Relaxed structures: Hf2Se3

One point defect at a time was put into Hf2Se3: Hf vacancy (site 1 of 3); H interstitial. The perfect cell has 30 atoms. Its lattice was held, and the atoms relaxed.

A neutral Hf vacancy (site 1 of 3) in Hf2Se3 (R-3), 30-atom cell, relaxed in r2SCAN (VASP):
{"group": "P-3", "cell": {"a": 6.476, "c": 18.838}, "sites": [["Hf", "1b", 0, 0, 0.5], ["Hf", "2c", 0, 0, 0.165], ["Hf", "2d", "1/3", "2/3", 0.169], ["Hf", "2d", "1/3", "2/3", 0.3338], ["Hf", "2d", "1/3", "2/3", 0.4977], ["Hf", "2d", "1/3", "2/3", 0.8348], ["Se", "6g", 0.0003, 0.3338, 0.0851], ["Se", "6g", 0.0067, 0.6749, 0.5855], ["Se", "6g", 0.0084, 0.3332, 0.7461]]}

A neutral Hf vacancy (site 1 of 3) in Hf2Se3 (R-3), 30-atom cell, relaxed in PBEsol (VASP):
{"group": "P-3", "cell": {"a": 6.333, "c": 18.968}, "sites": [["Hf", "1b", 0, 0, 0.5], ["Hf", "2c", 0, 0, 0.1628], ["Hf", "2d", "1/3", "2/3", 0.1673], ["Hf", "2d", "1/3", "2/3", 0.3329], ["Hf", "2d", "1/3", "2/3", 0.4977], ["Hf", "2d", "1/3", "2/3", 0.8369], ["Se", "6g", 0.002, 0.3355, 0.0814], ["Se", "6g", 0.0097, 0.6765, 0.5872], ["Se", "6g", 0.0102, 0.3331, 0.7468]]}

A neutral H interstitial in Hf2Se3 (R-3), 30-atom cell, relaxed in r2SCAN (VASP):
31
Lattice="-6.4759 0 0 3.2379 -5.6083 0 0 0 18.8384" pbc="T T T"
Hf -6.425 -0.002 0.034
Se -2.088 -3.714 1.576
Se -5.302 -1.912 1.565
Se -2.152 -0.01 1.573
Hf -6.423 -0.02 3.146
Hf 0.057 -3.748 3.208
Hf -3.174 -1.885 3.175
Se -4.212 -3.747 4.792
Se -1.052 -1.853 4.795
Se -4.276 -0.068 4.787
Hf 0.059 -3.777 6.298
Se -2.148 -3.802 7.81
Se -5.319 -1.876 7.811
Se -2.066 -0.088 7.809
Hf 0.057 -3.798 9.39
Hf -6.409 -0.059 9.424
Hf -3.173 -1.927 9.454
Se 2.198 -3.841 11.021
Se -0.96 -1.923 11.041
Se -4.284 -0.037 11.031
Hf -3.151 -1.955 12.558
Se -2.23 -4.002 14.023
Se 1.002 -5.571 14.093
Se -5.295 -1.99 14.092
H -1.071 -1.993 15.177
Hf -0.173 -3.635 15.667
Hf -3.009 -2.008 15.697
Hf -0.137 -0.287 15.721
Se 2.12 -3.83 17.249
Se -4.317 -0.08 17.232
Se -1.121 -1.991 17.606

A neutral H interstitial in Hf2Se3 (R-3), 30-atom cell, relaxed in PBEsol (VASP):
31
Lattice="-6.3333 0 0 3.1666 -5.4848 0 0 0 18.9683" pbc="T T T"
Hf -6.29 -0.012 0.029
Se -5.188 -1.898 1.542
Se -2.128 -0.009 1.548
Se -2.033 -3.63 1.556
Hf 0.051 -3.673 3.233
Hf -3.109 -1.847 3.192
Hf -6.289 -0.034 3.159
Se -4.102 -3.68 4.843
Se -4.203 -0.084 4.843
Se -1.037 -1.799 4.852
Hf 0.059 -3.697 6.338
Se -2.118 -3.712 7.835
Se -5.184 -1.825 7.842
Se -2.015 -0.107 7.833
Hf 0.056 -3.718 9.447
Hf -3.094 -1.885 9.524
Hf -6.27 -0.055 9.489
Se 2.134 -3.764 11.127
Se -0.914 -1.888 11.141
Se -4.192 -0.019 11.135
Hf -3.078 -1.909 12.642
Se -2.163 -3.907 14.128
Se -5.215 -1.927 14.147
Se 1.011 -5.429 14.155
H -1.049 -1.934 15.297
Hf -0.114 -3.59 15.795
Hf -3.001 -1.928 15.796
Hf -0.116 -0.255 15.843
Se 2.069 -3.712 17.412
Se -4.19 -0.083 17.401
Se -1.119 -1.98 17.725
